Relaxed surfaces of NiCo4Te10 (Pnnm)

Miller indices refer to the conventional cell with roughly a = 5.4 Å, b = 6.4 Å, c = 19.8 Å. A slab's termination, or an adsorbate's site, needn't be the most stable one. Unless it was free, the lattice is the bulk crystal's, which may come from another functional.

A (010) slab (16 Co, 4 Ni and 40 Te atoms, net moment 19.5 μB), relaxed in r2SCAN:
60
Lattice="5.3542 0 0 0 19.7744 0 0 0 25.6335" pbc="T T F"
Te 1.283 0 7.086
Te 1.276 4.004 7.093
Te 1.345 7.974 7.11
Te 1.345 11.801 7.11
Te 1.276 15.77 7.093
Co 2.622 1.996 8.095
Co 2.632 5.969 8.129
Co 2.632 13.805 8.129
Co 2.622 17.778 8.095
Ni 2.619 9.887 8.223
Te 4.182 0 8.655
Te 4.196 3.98 8.717
Te 4.206 7.94 8.749
Te 4.206 11.834 8.749
Te 4.196 15.794 8.717
Te 1.48 2.018 10.358
Te 1.463 5.952 10.389
Te 1.466 9.887 10.448
Te 1.463 13.823 10.389
Te 1.48 17.756 10.358
Ni 5.336 0 11.166
Co 5.328 3.963 11.189
Co 5.328 7.919 11.231
Co 5.328 11.855 11.231
Co 5.328 15.811 11.189
Te 3.797 2.01 12.046
Te 3.797 17.765 12.046
Te 3.813 5.936 12.061
Te 3.838 9.887 12.076
Te 3.813 13.838 12.061
Te 1.161 0 13.558
Te 1.136 3.951 13.573
Te 1.12 7.878 13.587
Te 1.12 11.897 13.587
Te 1.136 15.823 13.573
Co 2.651 1.968 14.402
Co 2.651 5.924 14.444
Co 2.651 13.85 14.444
Co 2.651 17.807 14.402
Ni 2.659 9.887 14.468
Te 4.143 0 15.185
Te 4.14 3.935 15.244
Te 4.14 15.839 15.244
Te 4.157 7.869 15.275
Te 4.157 11.906 15.275
Te 1.529 1.947 16.885
Te 1.519 5.907 16.916
Te 1.519 13.867 16.916
Te 1.529 17.827 16.885
Te 1.505 9.887 16.978
Ni 5.296 0 17.411
Co 5.309 3.918 17.505
Co 5.299 7.891 17.538
Co 5.299 11.884 17.538
Co 5.309 15.857 17.505
Te 4.022 1.913 18.523
Te 3.953 5.883 18.541
Te 3.96 9.887 18.547
Te 3.953 13.892 18.541
Te 4.022 17.861 18.523

A (010) slab with F added as an adsorbate (16 Co, 1 F, 4 Ni and 40 Te atoms, net moment 18.7 μB), relaxed in r2SCAN with the first 40 atoms held:
61
Lattice="5.3542 0 0 0 19.7744 0 0 0 25.6335" pbc="T T F"
Te 1.283 0 5.836
Te 1.276 4.004 5.843
Te 1.276 15.77 5.843
Te 1.345 7.974 5.86
Te 1.345 11.801 5.86
Co 2.622 1.996 6.845
Co 2.622 17.778 6.845
Co 2.632 5.969 6.879
Co 2.632 13.805 6.879
Ni 2.619 9.887 6.973
Te 4.182 0 7.405
Te 4.196 3.98 7.467
Te 4.206 7.94 7.499
Te 4.206 11.834 7.499
Te 4.196 15.794 7.467
Te 1.48 2.018 9.108
Te 1.463 5.952 9.139
Te 1.463 13.823 9.139
Te 1.48 17.756 9.108
Te 1.466 9.887 9.198
Ni 5.336 0 9.916
Co 5.328 3.963 9.939
Co 5.328 15.811 9.939
Co 5.328 7.919 9.981
Co 5.328 11.855 9.981
Te 3.797 2.01 10.796
Te 3.813 5.936 10.811
Te 3.838 9.887 10.826
Te 3.813 13.838 10.811
Te 3.797 17.765 10.796
Te 1.161 0 12.308
Te 1.136 3.951 12.323
Te 1.12 7.878 12.337
Te 1.12 11.897 12.337
Te 1.136 15.823 12.323
Co 2.651 1.968 13.152
Co 2.651 5.924 13.194
Ni 2.659 9.887 13.218
Co 2.651 13.85 13.194
Co 2.651 17.807 13.152
Te 4.141 0 13.936
Te 4.138 3.934 13.985
Te 4.158 11.907 14.016
Te 4.137 15.838 13.995
Te 4.194 7.874 14.078
Te 1.516 1.952 15.641
Te 1.532 5.882 15.617
Te 1.522 17.827 15.638
Te 1.525 9.909 15.673
Te 1.507 13.861 15.674
Ni 5.288 0.003 16.165
Co 5.281 3.934 16.253
Co 5.333 7.878 16.308
Co 5.274 11.863 16.286
Co 5.299 15.853 16.259
Te 3.902 5.918 17.247
Te 4.004 1.919 17.273
Te 3.902 9.851 17.26
Te 3.937 13.882 17.289
Te 4.011 17.863 17.274
F 0.766 7.861 17.984
